Relaxed structures from a DFT study of a free-standing 2.95 nm thick (110) film of RuAl (Pm-3m); 14 atomic layers, with 7.9 F atoms/nm² adsorbed in an ordered layer on the top face

They can include metastable forms, forms that only their symmetry keeps from distorting, and reference structures, such as a clean host or a free molecule. Many lattices were held, and may come from another functional.

A film (14 Al, 1 F and 14 Ru atoms), relaxed in PBEsol:
29
Lattice="2.983 0 0 0 4.2186 0 0 0 42.4" pbc="T T F"
Al 1.482 0.006 7.557
Ru 2.973 2.115 7.571
Ru 2.972 0.008 9.659
Al 1.481 2.117 9.651
Al 1.479 0.008 11.748
Ru 2.97 2.117 11.745
Ru 2.967 0.009 13.85
Al 1.475 2.118 13.854
Al 1.47 0.01 15.956
Ru 2.961 2.12 15.957
Ru 2.953 0.013 18.06
Al 1.462 2.122 18.06
Al 1.451 0.016 20.161
Ru 2.942 2.126 20.162
Ru 2.929 0.019 22.263
Al 1.438 2.128 22.268
Al 1.423 0.023 24.36
Ru 2.914 2.133 24.372
Ru 2.899 0.025 26.456
Al 1.407 2.135 26.486
Al 1.394 0.025 28.545
Ru 2.886 2.133 28.601
Ru 2.875 0.025 30.643
Al 1.384 2.132 30.729
Al 1.378 0.016 32.662
Ru 2.869 2.136 32.902
Ru 2.867 0.032 34.684
Al 1.373 2.158 35.071
F 2.863 1.895 36.32

A film (14 Al, 1 F and 14 Ru atoms), relaxed in PBEsol:
29
Lattice="2.983 0 0 0 4.2186 0 0 0 42.4" pbc="T T F"
Al 1.49 0.005 7.542
Ru 2.982 2.113 7.558
Ru 2.982 0.003 9.643
Al 1.491 2.113 9.637
Al 1.491 0.003 11.73
Ru 0 2.112 11.731
Ru 2.983 0.005 13.831
Al 1.49 2.114 13.837
Al 1.489 0.007 15.936
Ru 2.98 2.116 15.94
Ru 2.979 0.009 18.041
Al 1.487 2.118 18.042
Al 1.486 0.008 20.146
Ru 2.978 2.117 20.145
Ru 2.975 0.009 22.251
Al 1.483 2.119 22.251
Al 1.482 0.009 24.356
Ru 2.973 2.119 24.357
Ru 2.972 0.012 26.463
Al 1.48 2.121 26.462
Al 1.48 0.014 28.57
Ru 2.972 2.124 28.565
Ru 2.971 0.015 30.674
Al 1.48 2.125 30.676
Al 1.479 0.017 32.782
Ru 2.971 2.126 32.779
Al 1.479 2.126 34.813
Ru 2.97 0.017 34.956
F 2.969 0.013 36.855

A film (14 Al, 1 F and 14 Ru atoms), relaxed in PBEsol:
29
Lattice="2.983 0 0 0 4.2186 0 0 0 42.4" pbc="T T F"
Al 1.498 0.006 7.521
Ru 0.006 2.116 7.539
Ru 0.005 0.005 9.622
Al 1.496 2.114 9.62
Al 1.494 0.004 11.711
Ru 0.002 2.113 11.716
Ru 2.982 0.001 13.814
Al 1.491 2.11 13.827
Al 1.488 0.003 15.92
Ru 2.979 2.112 15.93
Ru 2.976 0.004 18.027
Al 1.485 2.114 18.035
Al 1.482 0.005 20.133
Ru 2.974 2.115 20.136
Ru 2.972 0.007 22.241
Al 1.48 2.116 22.237
Al 1.479 0.013 24.348
Ru 2.97 2.122 24.339
Al 1.478 2.125 26.442
Ru 2.97 0.016 26.454
Ru 2.97 2.126 28.544
Al 1.479 0.016 28.569
Al 1.479 2.128 30.643
Ru 2.971 0.017 30.674
Al 1.48 0.021 32.748
Ru 2.971 2.129 32.761
Al 1.48 2.138 34.726
Ru 2.971 0.036 35.058
F 1.48 4.196 36.553

A film (14 Al, 1 F and 14 Ru atoms), relaxed in PBEsol:
29
Lattice="2.983 0 0 0 4.2186 0 0 0 42.4" pbc="T T F"
Al 1.496 0.005 7.527
Ru 0.004 2.114 7.541
Ru 0.004 0.005 9.628
Al 1.496 2.114 9.62
Al 1.496 0.004 11.717
Ru 0.004 2.113 11.713
Ru 0.004 0.003 13.818
Al 1.496 2.112 13.82
Al 1.496 0.003 15.924
Ru 0.004 2.113 15.924
Ru 0.004 0.005 18.028
Al 1.496 2.114 18.028
Al 1.496 0.006 20.13
Ru 0.004 2.115 20.131
Ru 0.004 0.007 22.233
Al 1.496 2.116 22.238
Al 1.496 0.008 24.332
Ru 0.004 2.117 24.344
Ru 0.004 0.006 26.43
Al 1.496 2.115 26.458
Al 1.496 0.003 28.52
Ru 0.004 2.111 28.574
Ru 0.004 0.002 30.617
Al 1.496 2.109 30.702
Al 1.496 4.21 32.637
Ru 0.004 2.113 32.873
Ru 0.004 0.016 34.658
Al 1.496 2.143 35.039
F 0.004 1.885 36.289

A film (14 Al, 1 F and 14 Ru atoms, net moment 0.4 μB), relaxed in r2SCAN:
29
Lattice="2.983 0 0 0 4.2186 0 0 0 42.4" pbc="T T F"
Al 1.496 0.004 7.514
Ru 0.004 2.113 7.483
Ru 0.004 0.005 9.597
Al 1.496 2.115 9.585
Al 1.496 0.006 11.694
Ru 0.004 2.115 11.69
Ru 0.004 0.005 13.805
Al 1.496 2.115 13.802
Al 1.496 0.005 15.916
Ru 0.004 2.115 15.914
Ru 0.004 0.006 18.024
Al 1.496 2.115 18.025
Al 1.496 0.006 20.133
Ru 0.004 2.115 20.133
Ru 0.004 0.003 22.243
Al 1.496 2.113 22.246
Al 1.496 0.001 24.348
Ru 0.004 2.11 24.357
Al 1.496 2.108 26.472
Ru 0.004 4.217 26.454
Ru 0.004 2.102 28.589
Al 1.496 4.212 28.551
Al 1.496 2.095 30.719
Ru 0.004 4.206 30.656
Al 1.496 4.192 32.713
Ru 0.004 2.091 32.858
Ru 0.004 0.012 34.757
Al 1.496 2.136 34.968
F 0.004 2.004 36.247
